Relaxed structures: amorphous Ta55Bi31Al14 oxide

A learned potential made each cell by melting and quenching, and DFT then relaxed it at 0 K.

A cell of the glass, with its volume free (Al4Bi10O66Ta18), relaxed in r2SCAN+rVV10:
98
Lattice="11.2339 0 0 0 11.2339 0 0 0 11.2339" pbc="T T T"
O 9.628 1.143 0.04
O 7.599 4.609 0.134
O 3.848 4.566 0.305
O 0.994 4.488 0.383
O 8.758 7.51 0.702
Al 6.5 10.951 0.743
O 0.49 7.216 0.78
O 2.108 9.159 0.935
O 2.93 0.49 0.973
Al 10.158 6.407 0.999
O 5.162 7.888 1.251
O 7.945 10.233 1.419
Ta 2.48 4.481 1.502
O 10.598 9.714 1.748
O 0.593 1.248 1.931
Ta 7.797 4.335 1.955
O 9.505 5.101 2.046
O 5.817 0.469 2.146
Ta 8.908 8.775 2.09
Bi 9.695 0.798 2.202
O 8.03 2.532 2.39
O 6.219 5.305 2.403
O 2.889 2.941 2.546
O 2.741 6.031 2.527
Ta 2.3 0.993 2.641
Bi 1.046 8.603 2.664
Ta 5.576 7.071 2.773
O 10.159 7.237 2.839
O 7.258 7.885 3.124
O 1.938 10.514 3.501
O 0.261 4.574 3.575
O 9.143 9.46 3.935
Ta 6.022 0.463 3.955
O 8.247 4.504 4.086
O 4.463 7.785 4.1
Ta 10.001 5.838 4.233
O 4.059 0.655 4.255
O 7.959 0.744 4.299
O 10.073 2.248 4.292
O 1.602 1.761 4.493
O 4.637 5.115 4.514
O 6.414 9.96 4.502
O 6.199 2.381 4.558
Ta 8.23 2.628 4.678
Bi 2.915 6.35 4.798
Ta 0.537 3.262 4.925
Ta 7.859 8.745 5.116
Bi 4.028 3.049 5.233
O 0.075 6.781 5.165
O 8.619 6.945 5.17
O 2.07 4.259 5.608
O 10.3 4.404 5.831
Bi 2.691 10.949 5.775
Bi 6.242 5.7 6.069
O 6.327 8.01 6.218
O 2.734 8.517 6.497
O 8.274 3.084 6.553
O 8.617 9.561 6.622
O 4.655 10.367 6.616
O 0.347 2.523 6.848
O 2.996 1.676 6.932
O 5.478 3.657 6.879
O 4.348 6.46 6.871
Ta 4.573 8.466 7.005
Bi 0.81 6.782 7.294
Ta 10.03 3.568 7.682
O 10.877 8.451 7.673
Ta 6.788 3.242 8.228
O 6.883 5.399 8.244
O 10.543 5.378 8.152
O 7.135 1.403 8.296
Ta 1.828 2.449 8.257
O 9.677 1.705 8.436
Ta 9.261 9.087 8.356
O 2.851 3.896 8.69
O 5.012 8.668 8.808
O 8.538 3.911 9.026
O 8.649 7.479 9.036
O 7.664 10.225 8.99
Bi 5.656 11.033 9.079
O 0.236 3.382 9.174
O 2.005 1.066 9.445
Bi 4.392 5.149 9.542
O 10.038 10.399 9.516
O 5.619 3.333 9.641
O 1.27 6.343 9.597
O 1.583 9.295 9.614
Ta 8.749 0.671 9.676
Ta 7.987 5.845 9.857
Al 0.193 4.961 10.021
O 6.415 6.778 10.384
O 3.647 7.331 10.548
O 9.896 5.615 10.642
O 7.001 0.81 10.713
Ta 1.86 7.846 10.707
Al 5.255 8.132 10.666
O 5.571 9.866 10.977
Bi 1.168 11.05 10.995

A cell of the glass, with its volume free (Al5Bi10O65Ta17), relaxed in r2SCAN+rVV10:
97
Lattice="11.4321 0 0 0 11.4321 0 0 0 11.4321" pbc="T T T"
Ta 6.462 3.539 0.039
O 2.104 0.791 0.065
O 4.578 3.835 0.131
O 1.503 6.611 0.235
O 7.856 4.79 0.27
O 8.467 8.628 0.344
O 4.659 0.941 0.546
O 3.096 9.776 0.717
Ta 10.24 8.331 1.106
Al 9.155 11.288 1.219
O 9.975 1.422 1.479
Ta 3.113 11.394 1.556
O 7.45 0.083 1.672
O 6.655 2.869 1.788
O 2.939 2.278 1.966
Ta 1.877 6.623 2.085
O 9.953 9.956 2.062
O 1.629 4.801 2.23
O 3.667 7.076 2.187
O 9.738 4.17 2.335
O 0.309 7.822 2.449
O 1.631 11.158 2.704
O 9.44 7.233 2.78
Bi 8.102 5.534 2.879
Ta 10.117 2.449 2.994
Al 2.009 3.312 2.97
O 4.443 11.397 3.081
Bi 6.414 1.208 3.186
O 0.468 2.742 3.646
Al 0.546 11.189 4.04
O 10.431 0.608 4.067
O 8.593 2.341 4.127
O 6.312 8.33 4.099
O 1.969 6.675 4.158
Ta 10.585 8.1 4.245
Bi 4.07 7.607 4.301
O 2.743 3.474 4.554
O 0.226 9.574 4.618
O 7.951 11.095 4.617
O 6.188 3.411 4.674
O 8.565 4.972 4.816
O 4.645 5.676 4.947
O 8.993 8.643 5.065
O 1.51 0.76 5.162
Bi 3.65 11.201 5.161
Ta 4.476 3.835 5.321
Ta 7.216 9.355 5.292
Al 7.794 3.504 5.435
O 11.048 6.845 5.492
Al 1.21 6.081 5.611
Ta 9.206 0.72 5.662
O 4.314 1.749 5.67
Ta 1.003 2.561 5.824
O 5.758 10.654 5.821
O 0.729 4.439 5.953
O 10.679 2.074 6.256
O 7.941 1.921 6.439
O 3.997 8.743 6.546
O 2.182 6.658 6.901
O 6.762 8.675 7.023
O 9.433 10.892 6.971
O 4.412 3.875 7.163
O 7.732 4.148 7.152
O 2.112 2.348 7.3
Bi 9.959 4.988 7.628
O 3.985 11.429 7.608
Ta 4.031 1.919 7.764
Ta 5.452 10.003 7.755
Ta 3.249 7.758 8.023
O 5.905 1.894 8.072
Bi 6.334 5.925 8.271
Ta 7.589 2.647 8.479
O 8.762 6.406 8.612
O 8.857 1.284 8.743
O 4.221 6.361 8.754
O 6.725 10.814 8.814
O 4.386 9.141 9.038
O 8.99 9.077 9.09
Ta 9.475 10.943 9.066
O 1.79 8.118 9.163
O 11.267 11.005 9.234
O 9.158 3.753 9.263
O 11.319 5.225 9.359
O 6.469 4.136 9.463
O 3.624 2.108 9.576
Bi 1.908 5.522 9.913
O 6.666 7.225 9.992
Ta 8.466 7.607 10.115
Bi 1.622 10.006 10.305
O 7.033 1.946 10.547
O 8.903 11.152 10.912
O 1.729 3.651 11.055
Bi 10.069 4.474 11.09
Bi 6.42 11.309 11.103
O 9.851 6.663 11.277
O 0.003 9.079 11.347
Ta 3.132 2.491 11.409

A cell of the glass, with its volume free (Al4Bi10O66Ta18), relaxed in r2SCAN+rVV10:
98
Lattice="11.275 0 0 0 11.275 0 0 0 11.275" pbc="T T T"
Bi 2.62 7.13 0.174
Ta 9.606 0.538 0.311
O 6.163 1.056 0.314
O 5.01 7.084 0.385
Ta 1.018 10.21 0.439
O 3.281 4.807 0.511
O 7.39 8.473 0.549
O 9.633 2.399 0.865
O 4.965 10.085 0.876
O 10.366 10.126 0.919
O 0.469 5.417 1.079
O 6.894 5.003 1.211
O 9.265 7.009 1.5
O 1.705 8.706 1.51
O 2.259 2.177 1.637
Ta 1.837 4.095 1.591
Ta 5.67 8.471 1.571
O 8.389 0.362 1.774
Ta 6.047 0.449 2.092
Bi 8.741 8.919 2.376
O 1.299 10.928 2.38
Ta 8.785 2.478 2.587
O 8.94 4.349 2.607
O 4.345 0.835 2.728
O 6.858 7.443 2.815
O 6.517 10.027 2.82
Al 2.598 0.769 2.863
Bi 10.575 6.04 2.912
O 4.284 7.926 2.862
O 2.589 5.227 2.983
Ta 7.124 5.52 3.009
O 6.984 1.886 3.051
O 0.519 3.674 3.081
O 10.877 8.378 3.194
O 5.242 5.461 3.348
Ta 1.296 9.127 3.504
O 10.009 1.912 3.838
Ta 3.701 6.428 3.896
O 8.645 6.383 4.053
O 2.058 7.561 4.144
O 2.913 10.264 4.223
O 7.172 4.164 4.41
O 1.864 1.27 4.467
Ta 0.674 2.7 4.705
O 8.383 8.949 5.122
Bi 8.244 11.163 5.07
O 0.605 9.843 5.21
O 1.884 3.897 5.443
O 3.959 6.143 5.763
Ta 8.629 7.216 5.785
O 10.48 7.163 5.942
Ta 2.482 10.841 5.977
O 6.368 11.107 5.955
O 6.852 6.186 6.108
O 10.913 2.617 6.274
O 5.28 3.294 6.321
Ta 7.377 4.067 6.283
O 7.587 2.159 6.387
O 9.078 4.891 6.378
O 3.831 0.782 6.503
Al 11.003 10.1 6.71
Ta 5.692 1.416 6.759
O 9.447 10.944 6.804
O 2.93 9.274 6.916
Bi 3.439 4.468 7.035
Bi 11.194 5.351 6.962
O 0.947 0.081 7.096
O 2.128 6.392 7.606
O 8.139 7.607 7.671
O 5.408 8.098 7.665
Ta 3.523 7.67 7.904
O 6.832 4.605 8.08
Ta 6.495 6.525 8.069
O 10.641 9.065 8.072
Bi 10.855 1.712 8.191
O 5.897 1.206 8.531
O 4.581 5.928 8.511
O 10.504 6.297 8.693
Bi 8.579 9.542 8.727
O 1.615 1.933 8.87
O 10.856 3.811 8.854
Al 11.067 7.897 9.405
O 3.278 8.216 9.622
O 8.887 0.236 9.943
O 7.046 6.581 9.934
Bi 4.827 0.158 10.223
O 0.894 6.615 10.215
O 9.463 8.186 10.193
O 0.804 9.143 10.246
Ta 10.996 5.049 10.318
O 3.852 2.104 10.406
Ta 2.029 1.848 10.67
Bi 5.473 5.082 10.921
O 9.314 5.398 10.868
O 1.041 3.511 11.039
O 0.245 0.788 11.072
Al 8.43 7.026 11.107
O 2.563 11.224 11.102

A cell of the glass, with its volume free (Al5Bi10O65Ta17), relaxed in r2SCAN+rVV10:
97
Lattice="11.0466 0 0 0 11.0466 0 0 0 11.0466" pbc="T T T"
Al 6.645 6.744 0.039
O 2.379 3.522 0.315
O 1.504 6.403 0.537
O 0.767 10.965 0.485
O 6.324 2.391 0.947
O 8.966 3.465 0.885
Bi 3.417 5.418 0.948
Bi 0.472 2.184 1.047
O 4.072 9.352 0.966
O 7.11 10.655 1.113
O 10.524 7.921 1.211
Ta 2.678 10.828 1.248
O 6.05 7.011 1.686
Al 6.089 0.868 1.776
O 2.067 1.356 2.148
O 0.305 4.207 2.125
Ta 0.993 7.757 2.241
O 4.462 0.432 2.307
O 3.018 7.202 2.331
O 8.594 5.777 2.406
O 1.838 9.507 2.365
Ta 9.433 4.142 2.689
O 9.946 2.1 2.786
O 3.011 4.477 2.847
Bi 4.66 8.417 2.798
Al 7.302 6.796 2.97
O 9.273 10.746 3.07
O 7.821 8.42 3.27
O 6.542 1.108 3.529
O 0.798 6.423 3.521
O 7.967 3.276 3.704
Ta 1.42 4.604 3.748
O 10.818 8.699 3.713
Ta 8.586 1.208 3.88
Bi 5.897 4.037 4.068
O 6.363 6.037 4.208
Ta 4.674 0.618 4.438
O 3.725 2.315 4.409
O 10.353 4.438 4.426
Ta 9.108 9.165 4.392
O 3.295 10.468 4.408
O 1.255 2.87 4.658
Bi 1.049 10.486 4.816
O 3.938 7.757 5.166
O 8.085 10.787 5.22
O 5.669 10.129 5.302
O 9.751 1.628 5.384
O 2.272 5.355 5.375
Al 10.646 3.156 5.595
O 8.757 7.802 5.677
O 1.507 8.661 5.833
Ta 2.639 2.349 6.103
O 6.315 3.868 6.12
O 10.259 10.096 6.132
Ta 2.297 7.057 6.231
O 4.479 1.316 6.354
Ta 4.908 8.841 6.423
O 1.855 0.743 6.493
O 9.502 3.742 6.924
Ta 8.959 0.242 6.983
O 0.762 3.116 6.959
O 7.614 1.688 7.115
O 6.256 7.875 7.267
O 3.22 3.451 7.54
Ta 7.607 3.695 7.486
O 3.671 7.347 7.58
O 1.157 6.519 7.666
Bi 8.35 7.599 7.706
O 4.169 9.997 7.691
O 7.529 5.567 7.882
O 8.114 10.094 8.138
O 10.14 1.15 8.208
Bi 5.444 1.059 8.332
Bi 4.959 5.685 8.298
Ta 10.648 3.05 8.505
O 6.379 3.295 8.95
O 8.905 3.434 9.265
O 1.12 2.008 9.414
O 0.567 4.457 9.4
Ta 2.604 3.285 9.488
O 3.037 5.29 9.503
Bi 0.781 10.542 9.471
Ta 1.036 6.507 9.595
O 4.036 2.141 9.659
O 10.269 6.904 9.742
O 1.581 8.34 9.688
O 5.956 10.13 9.727
Bi 4.056 8.972 9.782
O 5.295 6.908 9.984
O 7.796 1.187 10.105
O 9.624 9.79 10.307
Ta 7.712 10.415 10.395
O 2.918 10.847 10.351
O 7.826 7.998 10.722
Ta 7.491 3.237 10.754
Al 9.573 8.101 10.845
O 6.973 5.026 10.96

A cell of the glass, with its volume free (Al4Bi10O66Ta18), relaxed in r2SCAN+rVV10:
98
Lattice="11.1366 0 0 0 11.1366 0 0 0 11.1366" pbc="T T T"
Ta 8.052 3.715 0.025
O 0.913 5.484 0.161
Ta 4.043 7.662 0.537
Ta 0.676 3.499 0.573
O 9.993 4.151 0.571
O 1.313 10.261 0.66
O 8.004 1.958 0.808
Bi 4.627 3.675 1.042
O 3.8 5.705 0.988
Ta 10.939 11.107 1.209
O 5.023 1.146 1.426
O 0.164 1.862 1.425
Ta 6.79 0.609 1.461
O 2.236 3.796 1.645
O 9.85 7.075 1.561
O 2.24 7.523 1.575
Ta 8.219 8.494 1.746
O 7.412 4.414 1.807
Al 2.248 5.69 1.956
O 4.492 8.693 2.003
O 9.735 9.808 2.094
O 7.113 9.97 2.163
O 7.295 7.032 2.434
O 0.577 5.455 2.676
Bi 2.495 9.295 2.86
O 0.324 0.018 3.228
O 7.084 1.453 3.247
Ta 10.676 6.787 3.33
O 0.445 8.468 3.335
O 5.267 4.824 3.397
Ta 7.112 5.302 3.425
O 2.829 5.806 3.726
O 9.215 5.615 4.006
Al 10.341 9.859 3.964
O 9.195 8.283 4.096
O 9.858 2.703 4.243
Bi 0.896 1.854 4.253
O 9.094 11.125 4.509
O 7.568 3.805 4.606
Ta 8.137 1.519 4.752
O 3.244 2.956 4.819
Ta 4.038 4.601 4.889
O 2.89 8.344 4.936
O 6.886 6.624 4.976
Al 2.134 6.765 5.063
O 0.373 6.624 5.226
O 2.296 0.281 5.259
Ta 9.374 4.157 5.478
O 11.132 9.753 5.595
Ta 8.33 7.569 5.671
O 6.82 0.919 5.991
O 5.367 4.341 6.123
O 4.981 10.152 6.138
O 0.066 1.366 6.217
O 3.038 5.735 6.194
O 7.472 9.084 6.189
Bi 4.07 1.178 6.296
Al 3.691 9.013 6.376
O 10.985 4.415 6.478
O 8.663 2.723 6.583
O 8.789 5.722 6.563
Ta 0.952 10.834 6.7
O 9.734 7.822 7.177
Ta 10.864 6.266 7.279
Ta 6.622 10.52 7.321
O 4.199 7.747 7.439
O 2.462 9.767 7.416
O 1.375 7.108 7.75
O 2.287 1.315 7.84
O 8.348 0.196 8.041
O 4.363 2.826 8.052
Bi 6.201 3.814 8.082
Bi 9.802 1.845 8.234
Ta 3.365 6.254 8.202
O 5.296 0.372 8.279
O 2.304 4.578 8.423
O 0.046 10.569 8.386
O 5.064 5.548 8.683
O 6.773 9.22 8.691
Ta 2.642 2.835 8.937
O 10.494 5.605 8.992
Bi 9.29 9.692 9.285
O 8.543 3.109 9.431
Bi 6.974 7.127 9.47
Bi 1.694 8.895 9.489
O 2.91 7.028 9.886
O 0.907 2.786 10.002
O 10.795 7.945 10.259
Bi 4.561 0.162 10.35
O 3.75 9.261 10.528
O 3.531 2.658 10.579
O 6.217 3.832 10.552
O 8.422 5.723 10.632
O 9.862 0.004 10.8
O 6.578 11.012 10.829
Ta 10.332 6.225 10.855
O 8.097 8.435 11.043
O 5.734 7.163 11.062

A cell of the glass, with its volume free (Al5Bi10O70Ta19), relaxed in r2SCAN+rVV10:
104
Lattice="11.2221 0 0 0 11.2221 0 0 0 11.2221" pbc="T T T"
O 4.203 4.454 0.04
Al 4.332 6.306 0.167
O 8.722 1.43 0.31
Ta 6.931 7.903 0.268
Bi 10.118 6.092 0.424
O 6.713 3.553 0.483
O 10.069 10.27 0.632
O 1.79 8.678 0.692
Ta 2.481 3.873 0.875
O 9.365 4.114 1.127
O 0.65 4.521 1.095
O 2.989 2.108 1.2
O 2.799 6.034 1.257
O 4.638 7.707 1.358
O 8.16 6.699 1.574
Ta 9.651 0.526 1.673
O 0.049 1.456 1.935
O 6.857 8.92 1.931
Bi 2 0.278 1.968
Ta 2.7 7.724 2.175
Bi 6.398 3.256 2.639
O 3.554 9.568 2.701
O 8.403 1.628 2.806
Bi 10.881 3.7 2.756
O 5.129 4.958 2.92
O 10.304 5.951 2.936
O 2.037 3.616 3.008
Ta 5.367 8.878 3.107
O 9.017 10.499 3.102
O 6.046 10.923 3.244
O 1.251 7.344 3.306
Ta 8.282 6.443 3.435
O 7.905 4.599 3.495
O 0.475 10.039 3.502
O 3.921 7.327 3.772
O 6.515 7.143 3.856
Ta 7.578 0.348 4.042
O 2.538 0.862 4.074
O 9.417 8.149 4.053
O 4.577 2.489 4.328
Ta 2.754 2.767 4.616
Ta 4.857 5.778 4.584
Ta 11.035 6.882 4.568
Ta 10.299 9.92 4.645
O 10.403 0.649 4.786
O 7.192 1.899 5.047
O 5.311 9.294 4.97
O 3.256 4.829 5.144
O 9.266 5.988 5.236
O 0.781 2.649 5.302
Bi 3.207 10.345 5.404
O 0.708 5.576 5.481
O 6.021 4.473 5.574
O 8.195 10.515 5.552
O 0.151 8.447 5.699
Bi 9.109 3.755 5.778
O 5.418 6.658 6.271
Ta 0.113 1.245 6.377
Bi 5.525 2.359 6.417
Al 2.179 5.462 6.417
Bi 6.881 8.315 6.406
O 3.128 2.582 6.537
O 1.596 0.083 6.716
O 4.338 0.237 6.816
O 2.863 6.995 6.827
O 10.366 10.328 6.881
O 9.541 1.681 7.048
Al 6.363 5.396 7.177
O 7.928 4.48 7.316
O 10.35 4.506 7.479
Ta 8.528 0.053 7.567
Al 11.117 8.792 7.61
O 6.943 0.978 7.655
O 5.004 8.759 7.74
O 9.989 7.442 7.757
O 1.918 4.642 7.887
O 7.416 6.699 7.941
O 0.705 2.2 8.023
O 7.408 9.664 8.002
O 1.62 8.737 8.209
Bi 2.769 1.353 8.29
Ta 9.172 5.855 8.327
O 5.362 4.675 8.439
Ta 3.416 7.908 8.35
Bi 5.603 10.539 8.922
Ta 0.534 4.001 8.969
O 9.011 11.059 9.349
O 7.309 2.975 9.4
O 4.665 2.149 9.506
O 10.979 9.222 9.488
O 11.037 5.692 9.56
O 3.37 9.62 9.56
O 10.23 3.058 9.868
O 3.525 6.854 9.855
Ta 5.589 3.643 9.984
O 8.633 5.281 10.115
Ta 1.564 9.549 10.216
O 1.824 3.5 10.339
Al 9.499 9.683 10.309
O 1.482 0.062 10.647
O 8.618 8.193 10.629
O 6.106 9.254 10.556
Ta 8.614 3.19 10.766
O 6.05 6.348 10.898
